Relaxed structures: amorphous Hf51Si28Ta21 oxide

A learned potential made each cell by melting and quenching, and DFT then relaxed it at 0 K.

A cell of the glass, with its volume free (Hf16O65Si9Ta6), relaxed in r2SCAN+rVV10:
96
Lattice="11.0371 0 0 0 11.0371 0 0 0 11.0371" pbc="T T T"
Si 4.654 7.165 0.238
Ta 9.363 6.957 0.362
O 11.019 7.664 0.37
O 1.012 3.261 0.643
O 6.101 7.797 0.748
O 4.518 5.651 0.795
O 3.521 8.103 0.907
O 10.493 10.262 1.336
O 2.853 0.005 1.382
Si 7.627 1.125 1.445
O 8.873 2.157 1.471
O 4.229 3.151 1.494
O 9.366 5.402 1.509
O 8.538 8.084 1.777
O 5.257 10.309 1.825
O 7.9 10.565 1.87
Si 4.014 4.676 1.97
Ta 6.603 9.027 2.145
Si 1.486 3.47 2.166
O 6.322 1.532 2.347
O 2.406 4.812 2.272
Hf 4.207 1.369 2.38
Hf 3.475 9.366 2.449
Hf 9.166 3.761 2.61
Ta 9.687 9.465 2.766
O 7.099 3.972 2.952
O 2.206 2.269 3.053
O 0.173 3.56 3.135
O 4.768 5.151 3.351
O 5.163 8.427 3.4
O 0.185 8.495 3.389
O 8.57 1.771 3.832
O 7.723 8.99 3.833
O 3.547 10.908 3.839
Si 6.29 5.009 3.904
O 6.994 6.446 3.861
O 2.726 8.246 4.119
O 9.825 10.691 4.125
O 4.623 2.259 4.162
Hf 6.695 2.263 4.357
O 9.236 4.414 4.508
Si 1.16 8.324 4.685
Si 7.622 7.647 4.786
Hf 1.221 2.717 4.948
O 6.177 0.487 5.134
O 9.126 7.25 5.141
O 6.308 4.199 5.344
O 0.85 6.875 5.37
Hf 4.549 8.084 5.36
Hf 4.27 0.722 5.493
Ta 9.182 0.909 5.476
Hf 10.114 5.601 5.655
O 10.862 1.653 5.797
O 0.936 4.455 5.785
O 1.102 9.508 5.769
O 6.451 7.942 5.851
O 2.747 2.143 6.107
O 7.868 2.255 6.143
O 4.105 6.391 6.446
O 4.219 9.718 6.394
O 8.746 10.547 6.6
Hf 1.744 5.963 7.098
O 8.88 4.867 7.24
Hf 7.091 3.715 7.353
O 4.819 1.289 7.495
O 2.309 7.706 7.731
O 10.93 6.037 7.809
O 8.721 7.454 7.775
Hf 1.484 9.471 7.756
O 6.551 5.677 7.937
Hf 3.225 2.605 8.118
O 5.06 3.757 8.07
O 2.909 4.768 8.224
Ta 4.741 5.718 8.153
Hf 8.524 9.38 8.248
Hf 4.928 10.486 8.244
O 2.695 11.004 8.208
O 1.121 2.859 8.317
Si 9.331 6.086 8.295
O 6.594 9.573 8.312
O 10.668 9.425 8.358
O 7.597 2.435 8.723
O 9.022 0.036 9.449
O 4.616 6.92 9.647
Si 8.409 1.512 9.766
O 9.145 5.782 9.85
O 2.812 1.978 9.992
Ta 0.605 2.376 10.028
O 9.768 2.452 9.996
O 1.628 9.312 9.969
O 4.533 10.41 10.124
O 8.927 8.541 10.225
O 0.594 0.543 10.287
Hf 10.708 9.633 10.43
Hf 2.688 10.967 10.399
O 7.265 1.194 10.903

A cell of the glass, with its volume free (Hf16O70Si9Ta8), relaxed in r2SCAN+rVV10:
103
Lattice="11.0561 0 0 0 11.0561 0 0 0 11.0561" pbc="T T T"
Si 9.742 3.818 0.096
O 10.775 9.191 0.096
O 6.197 6.015 0.246
O 3.546 5.67 0.328
O 9.384 2.254 0.384
O 8.317 4.604 0.463
O 6.321 3.069 0.715
Si 9.004 0.794 0.91
Hf 1.637 5.182 0.962
O 4.192 8.387 0.973
Si 0.394 10.352 1.023
O 10.879 4.288 1.09
O 9.117 6.919 1.14
O 2.799 1.09 1.268
Ta 4.706 6.607 1.333
Si 6.694 9.116 1.362
O 1.168 6.945 1.677
O 8.313 9.214 1.698
Hf 3.673 10.243 1.701
O 10.309 0.21 1.846
O 5.802 10.372 1.889
O 2.355 3.65 1.964
O 1.551 9.759 1.978
O 7.998 0.965 2.194
O 6.427 7.722 2.187
Hf 6.984 3.913 2.311
O 5.451 5.196 2.678
O 3.402 6.445 2.935
Ta 8.466 7.332 2.874
Hf 2.645 2.162 3.095
Hf 1.897 7.895 3.182
O 4.064 0.575 3.373
Hf 6.236 0.692 3.439
O 5.994 2.606 3.404
O 8.67 3.275 3.417
O 3.558 9.083 3.435
O 10.267 7.414 3.544
O 8.028 5.616 3.676
Hf 9.489 1.386 3.806
O 0.842 1.533 3.876
O 8.093 8.658 4.153
Ta 4.284 5.142 4.279
O 3.331 3.562 4.412
O 7.835 0.709 4.78
O 5.776 10.161 4.794
O 1.774 10.318 4.899
O 1.245 7.312 4.968
O 10.253 0.014 5.114
Si 10.72 7.032 5.079
Si 0.752 0.449 5.17
Ta 8.808 4.305 5.173
Hf 3.763 10.18 5.164
O 5.768 4.796 5.347
O 10.345 5.422 5.257
O 9.782 2.627 5.468
O 3.748 6.504 5.471
Hf 7.438 9.608 5.691
O 4.183 0.912 6.041
O 9.896 7.884 6.165
O 7.617 3.184 6.342
O 1.14 1.187 6.537
O 8.136 5.526 6.763
O 3.548 8.92 6.776
O 7.122 8.182 6.963
Hf 8.615 1.51 7.105
O 2.832 2.955 7.196
Si 4.018 1.859 7.32
O 0.305 3.644 7.336
Hf 6.323 4.521 7.259
Ta 3.446 6.885 7.336
O 7.783 10.791 7.278
Si 1.33 2.428 7.541
O 1.914 5.918 7.554
Hf 8.738 7.295 7.694
O 5.292 2.759 7.806
O 4.901 5.849 7.798
O 10.141 0.856 8.165
O 3.577 0.79 8.521
O 10.518 6.669 8.527
O 5.371 9.911 8.537
O 1.543 9.962 8.531
Ta 0.387 5.099 8.61
O 7.523 1.67 8.811
Ta 3.518 9.643 8.754
O 9.221 9.069 8.911
O 1.361 2.035 9.134
O 3.428 7.828 9.091
Hf 10.829 10.433 9.2
O 6.866 4.395 9.292
Hf 7.071 10.661 9.288
O 9.997 4.142 9.597
O 8.131 6.71 9.685
Hf 5.904 2.497 9.968
O 1.467 4.995 10.055
Ta 2.675 1.265 10.316
O 3.874 2.648 10.334
Si 7.394 5.451 10.416
O 5.933 0.624 10.499
O 3.358 10.437 10.587
O 8.794 10.879 10.695
O 0.788 0.303 10.849
O 6.877 9.014 10.782
Hf 8.914 8.382 10.88

A cell of the glass, with its volume free (Hf17O67Si9Ta6), relaxed in r2SCAN+rVV10:
99
Lattice="11.0826 0 0 0 11.0826 0 0 0 11.0826" pbc="T T T"
Ta 2.229 8.489 0.189
O 2.656 1.193 0.355
O 3.976 9.24 0.419
Hf 8.076 7.882 0.507
O 1.174 6.764 0.592
O 1.081 9.777 0.686
O 6.437 0.177 0.852
Hf 8.485 2.928 0.907
Hf 10.424 10.827 0.915
O 6.243 8.489 1.031
O 4.684 3.657 1.109
O 9.585 8.965 1.157
O 8.948 4.668 1.629
Hf 4.682 7.463 1.735
O 9.216 1.163 1.861
Si 2.416 1.072 1.972
O 5.844 5.855 1.989
O 2.677 7.992 2.131
O 0.802 1.339 2.152
Si 4.73 4.714 2.322
O 3.393 5.653 2.431
O 8.267 7.197 2.496
Hf 7.309 0.442 2.615
O 7.311 2.573 2.68
Hf 1.438 6.369 2.685
O 2.678 10.704 2.667
O 3.459 2.016 2.752
Si 8.914 5.735 2.82
O 10.459 6.328 2.951
O 10.532 10.314 3.059
Hf 9.92 8.423 3.343
O 7.514 9.747 3.504
O 4.611 8.457 3.556
O 5.571 0.497 3.703
O 5.02 3.965 3.729
O 0.971 8.081 3.805
Hf 10.669 1.053 3.863
Hf 2.709 9.247 3.875
O 10.357 3.15 4.078
O 1.378 4.885 4.062
O 8.254 5.103 4.137
Ta 4.668 2.175 4.268
O 8.649 1.059 4.509
Hf 8.048 3.172 4.455
Hf 5.902 9.552 4.702
Si 0.318 4.115 4.947
O 9.484 8.391 5.197
O 0.85 0.614 5.276
O 3.219 2.234 5.359
O 6.412 2.413 5.388
O 3.823 10.049 5.404
O 10.447 4.997 5.983
O 6.394 8.307 6.141
O 0.844 3.163 6.213
O 6.056 10.92 6.275
O 8.808 2.78 6.412
Hf 7.721 0.925 6.517
Hf 1.948 1.444 6.794
O 0.9 8.328 6.879
O 9.118 10.558 6.955
Hf 10.039 8.699 7.059
O 3.937 1.177 7.332
Ta 10.184 3.68 7.364
Ta 4.338 10.472 7.374
O 3.566 8.658 7.589
O 2.049 10.586 7.612
O 8.651 7.376 7.919
Si 1.999 8.953 7.876
O 10.781 1.83 8.129
Hf 6.692 8.13 8.07
O 8.994 4.779 8.343
O 8.022 1.183 8.436
O 5.843 9.904 8.509
O 0.491 4.104 8.758
O 2.907 5.746 8.821
O 5.388 6.936 8.774
O 10.424 9.631 8.836
Ta 9.666 0.273 8.96
O 2.231 1.921 9.006
Si 9.223 6.241 9.008
O 10.784 6.587 9.12
O 1.826 8.38 9.418
O 3.933 10.851 9.549
Si 4.311 6.051 9.571
O 5.116 4.693 9.83
Hf 1.285 5.657 9.907
Si 3.389 1.233 9.966
O 7.37 8.851 9.959
O 4.701 2.141 10.057
Ta 0.605 2.609 10.055
O 0.155 0.717 10.331
O 8.449 6.351 10.403
O 9.921 2.932 10.621
O 8.915 11.033 10.635
Hf 5.71 9.974 10.657
Si 5.381 3.416 10.753
O 6.951 3.152 10.871
O 3.835 6.782 10.968
O 1.44 3.966 11.068

A cell of the glass, with its volume free (Hf16O65Si9Ta6), relaxed in r2SCAN+rVV10:
96
Lattice="10.7498 0 0 0 10.7498 0 0 0 10.7498" pbc="T T T"
O 0.112 9.514 0.028
Ta 1.471 7.948 0.064
O 10.317 4.619 0.169
Si 4.014 10.297 0.469
O 1.562 1.108 0.601
O 5.403 9.411 0.561
Hf 3.4 4.953 0.887
O 3.264 6.99 1.076
O 6.359 7.033 1.087
O 7.929 3.04 1.307
O 9.597 0.899 1.399
Ta 0.566 0.017 1.503
O 0.542 6.967 1.47
Hf 7.092 8.854 1.625
O 1.691 9.095 1.827
O 3.818 0.177 1.93
Si 9.069 2.209 2.149
Hf 0.023 5.015 2.073
O 4.886 4.666 2.178
O 9.119 8.811 2.34
O 2.081 4.97 2.466
O 8.835 5.79 2.482
O 10.245 3.204 2.62
Hf 6.67 5.548 2.642
Hf 2.111 7.507 3.094
O 4.07 8.211 3.244
O 1.203 0.487 3.332
O 8.276 1.667 3.442
O 6.512 9.79 3.449
O 3.221 2.694 3.482
O 7.221 7.427 3.453
Ta 9.253 7.398 3.494
Hf 3.215 0.818 3.714
O 7.041 4.024 3.832
O 0.199 6.513 3.913
Hf 3.736 4.567 3.965
O 5.863 1.692 4.232
O 5.414 6.031 4.223
Si 7.264 2.544 4.322
Ta 5.445 7.979 4.45
O 1.57 8.925 4.472
Si 6.073 0.111 4.629
O 2.79 6.213 4.577
O 9.659 10.356 4.721
O 4.575 10.33 4.908
Ta 0.736 10.415 5.197
O 9.169 7.685 5.401
O 2.158 0.998 5.633
O 9.417 4.711 5.594
O 7.981 2.538 5.805
O 3.616 3.967 5.84
O 7.118 0.221 5.866
O 0.041 2.391 5.995
O 4.311 7.681 5.967
O 6.649 8.54 6.013
Si 9.438 3.242 6.205
Hf 10.583 6.263 6.226
O 1.253 4.824 6.257
Hf 8.61 9.554 6.283
Hf 1.955 2.967 6.601
Hf 2.974 6.198 6.673
O 0.124 9.463 6.73
O 1.438 7.272 6.77
Hf 5.124 8.787 7.485
O 9.187 0.31 7.66
O 3.866 10.245 7.695
Hf 7.496 1.453 7.788
O 9.03 3.143 7.822
O 5.936 2.73 7.866
O 3.184 2.085 8.069
O 9.772 5.936 8.122
O 3.008 4.644 8.162
O 8.788 8.656 8.252
O 6.691 10.261 8.334
O 3.992 7.347 8.413
Si 3.072 0.532 8.63
O 1.498 0.212 8.679
O 0.672 3.69 8.662
Hf 10.65 9.806 8.719
Hf 4.583 3.38 9.069
O 0.816 8.022 9.081
O 6.327 7.961 9.062
Ta 9.57 4.467 9.175
Si 7.513 9.095 9.171
Si 1.896 4.47 9.366
O 7.804 1.706 9.748
O 7.781 4.348 9.854
O 3.961 0.668 10.021
O 4.727 5.377 10.126
O 1.822 5.844 10.2
Hf 4.772 7.389 10.334
O 2.758 3.498 10.385
O 3.143 9.063 10.458
Si 7.241 2.955 10.584
O 5.637 2.944 10.693
O 7.986 9.352 10.673

A cell of the glass, with its volume free (Hf16O70Si9Ta8), relaxed in r2SCAN+rVV10:
103
Lattice="11.0859 0 0 0 11.0859 0 0 0 11.0859" pbc="T T T"
O 10.617 7.536 0.126
O 2.931 9.174 0.242
Si 6.443 7.825 0.31
Si 9.098 0.371 0.398
O 9.545 9.911 0.517
O 10.38 1.318 0.654
Ta 2.335 4.452 0.742
O 8.029 7.753 0.681
O 3.488 2.743 0.817
O 1.05 2.95 0.862
Si 9.509 8.365 0.929
O 5.787 1.874 1.09
O 1.501 0.218 1.226
Si 2.528 10.055 1.537
O 5.704 7.193 1.588
O 8.117 0.707 1.654
Si 7 1.736 2.143
O 2.613 5.644 2.078
O 3.846 10.83 2.063
Hf 4.094 1.623 2.466
Hf 0.312 1.925 2.503
O 9.851 8.203 2.529
O 7.384 3.239 2.638
O 1.73 9.136 2.661
O 4.566 3.62 3.128
Si 5.474 7.676 3.1
O 4.095 8.458 3.138
O 6.124 0.997 3.3
O 2.184 2.203 3.268
O 10.912 3.804 3.28
O 11.035 0.011 3.465
O 7.469 5.608 3.606
O 6.806 8.319 3.698
O 9.471 1.881 3.771
Hf 2.817 7.093 3.841
Hf 8.881 3.935 3.929
O 4.964 6.296 3.917
Ta 0.221 9.111 3.87
Ta 5.868 4.56 4.045
Hf 8.532 7.42 4.032
O 9.827 5.795 4.067
O 0.779 7.219 4.11
O 2.306 5.175 4.523
O 9.407 9.474 4.54
O 4.176 1.525 4.625
Ta 9.545 0.317 4.865
Hf 3.001 3.254 4.921
Ta 0.387 5.168 4.885
Ta 5.768 0.598 5.212
O 7.073 3.555 5.222
O 7.719 0.411 5.33
O 5.08 10.037 5.412
O 0.986 3.399 5.571
O 0.745 9.593 5.56
O 4.772 4.254 5.671
O 3.212 7.697 5.691
O 9.609 3.919 5.818
O 8.657 7.371 5.959
O 10.514 0.81 6.398
O 0.541 6.119 6.491
O 2.909 2.521 6.736
O 6.209 7.927 6.845
Hf 4.433 8.717 6.84
O 5.614 1.467 6.93
O 1.816 0.347 7.241
Hf 0.882 2.212 7.232
Hf 6.095 3.674 7.163
Si 9.108 3.507 7.327
Ta 7.997 8.407 7.404
O 9.708 9.47 7.41
O 7.93 2.341 7.518
Ta 0.401 10.071 7.562
O 8.074 4.698 7.758
Si 1.141 6.779 7.863
O 1.305 8.431 7.916
O 7.168 10.118 7.883
O 4.171 10.402 7.969
O 5.735 5.433 8.055
Hf 3.6 1.263 8.194
O 10.417 3.15 8.156
O 2.528 6.058 8.248
Hf 7.129 0.785 8.602
O 4.661 3.093 8.571
O 10.997 6.476 8.853
O 8.205 7.397 8.895
O 4.201 8.119 8.907
O 1.817 2.391 9.031
Hf 4.298 6.136 9.157
O 0.206 11.051 9.218
Hf 7.638 5.512 9.558
O 5.418 0.931 9.655
O 2.981 0.436 10.029
Hf 4.266 9.874 10.005
O 8.37 0.694 10.095
O 6.741 3.858 10.284
O 6.078 6.659 10.309
Si 10.731 6.133 10.396
Hf 1.138 1.207 10.542
O 9.353 5.307 10.529
Hf 5.067 2.917 10.55
O 3.854 4.817 10.63
O 0.99 5.383 10.899
O 5.953 9.278 10.926

A cell of the glass, with its volume free (Hf17O67Si9Ta6), relaxed in r2SCAN+rVV10:
99
Lattice="10.9484 0 0 0 10.9484 0 0 0 10.9484" pbc="T T T"
Hf 3.073 6.812 0.107
Hf 8.495 9.614 0.208
O 1.224 7.59 0.412
O 10.406 10.817 0.532
O 4.443 2.481 0.564
O 2.67 4.858 0.729
Si 6.774 6.92 0.818
O 8.287 6.422 1.015
O 7.037 10.655 1.157
O 9.761 3.586 1.304
Hf 10.211 7.018 1.381
Ta 3.252 3.355 1.683
O 3.441 7.692 1.819
O 9.356 8.86 1.891
O 2.014 10.091 2.204
O 6.248 7.206 2.343
O 4.626 9.904 2.336
Hf 0.024 10.035 2.359
Si 6.123 10.541 2.457
Si 3.241 9.1 2.553
O 2.719 1.819 2.759
Si 10.18 4.045 2.793
O 4.332 4.246 2.818
O 10.266 5.643 2.826
O 0.471 8.054 2.996
O 5.904 1.017 3.215
O 0.559 3.268 3.307
O 10.219 0.524 3.358
O 6.929 9.546 3.468
O 9.124 3.487 4.018
Ta 6.615 7.84 4.165
O 2.819 8.606 4.155
Si 2.857 1.416 4.339
Si 1.23 8.004 4.425
Hf 10.582 1.938 4.671
O 6.442 5.74 4.679
O 3.892 0.151 4.806
Hf 4.692 4.53 4.794
O 3.8 2.618 4.91
O 6.351 3.086 4.911
O 1.467 1.173 5.108
Ta 5.656 1.335 5.101
O 0.982 6.579 5.126
O 3.615 5.999 5.291
O 8.078 7.986 5.285
O 5.218 8.424 5.253
O 0.664 9.258 5.286
Hf 7.814 4.453 5.367
O 6.985 0.205 5.676
O 9.077 5.837 6.005
Ta 3.719 9.366 6.083
O 9.897 0.615 6.157
O 10.892 3.33 6.213
Hf 0.038 5.425 6.403
O 2.703 7.983 6.739
O 4.436 4.239 6.933
Hf 0.496 10.353 6.925
O 5.095 1.607 6.961
O 2.597 10.621 7.124
O 7.208 4.286 7.203
Hf 8.692 7.617 7.195
Hf 8.24 10.824 7.203
O 1.759 4.792 7.319
Hf 3.269 6.101 7.277
O 9.743 9.366 7.433
Si 4.309 2.799 7.684
O 10.585 6.889 7.736
O 7.241 9.073 7.741
O 4.721 9.427 7.715
O 7.848 1.691 7.972
Hf 0.935 3.049 8.002
O 2.824 2.411 8.103
O 5.011 6.457 8.229
O 0.33 1.031 8.347
O 10.371 4.263 8.525
O 7.493 6.732 8.551
O 1.183 9.39 8.789
Hf 6.496 4.997 8.852
Hf 5.88 8.135 8.972
O 5.13 3.177 9.113
Hf 3.204 10.171 9.122
O 2.298 6.599 9.151
Hf 0.474 7.619 9.442
Si 8.055 1.461 9.547
O 8.341 10.787 9.486
O 4.645 0.561 9.637
O 7.978 4.358 10.012
O 4.017 8.537 10.019
O 9.434 2.045 10.136
Ta 0.408 1.02 10.249
Si 5.244 1.91 10.221
O 0.812 2.871 10.255
O 9.726 8.233 10.319
Ta 9.784 4.107 10.368
O 2.094 0.345 10.465
O 6.822 1.863 10.501
O 10.597 5.772 10.689
O 5.693 6.139 10.784
O 6.886 8.334 10.816
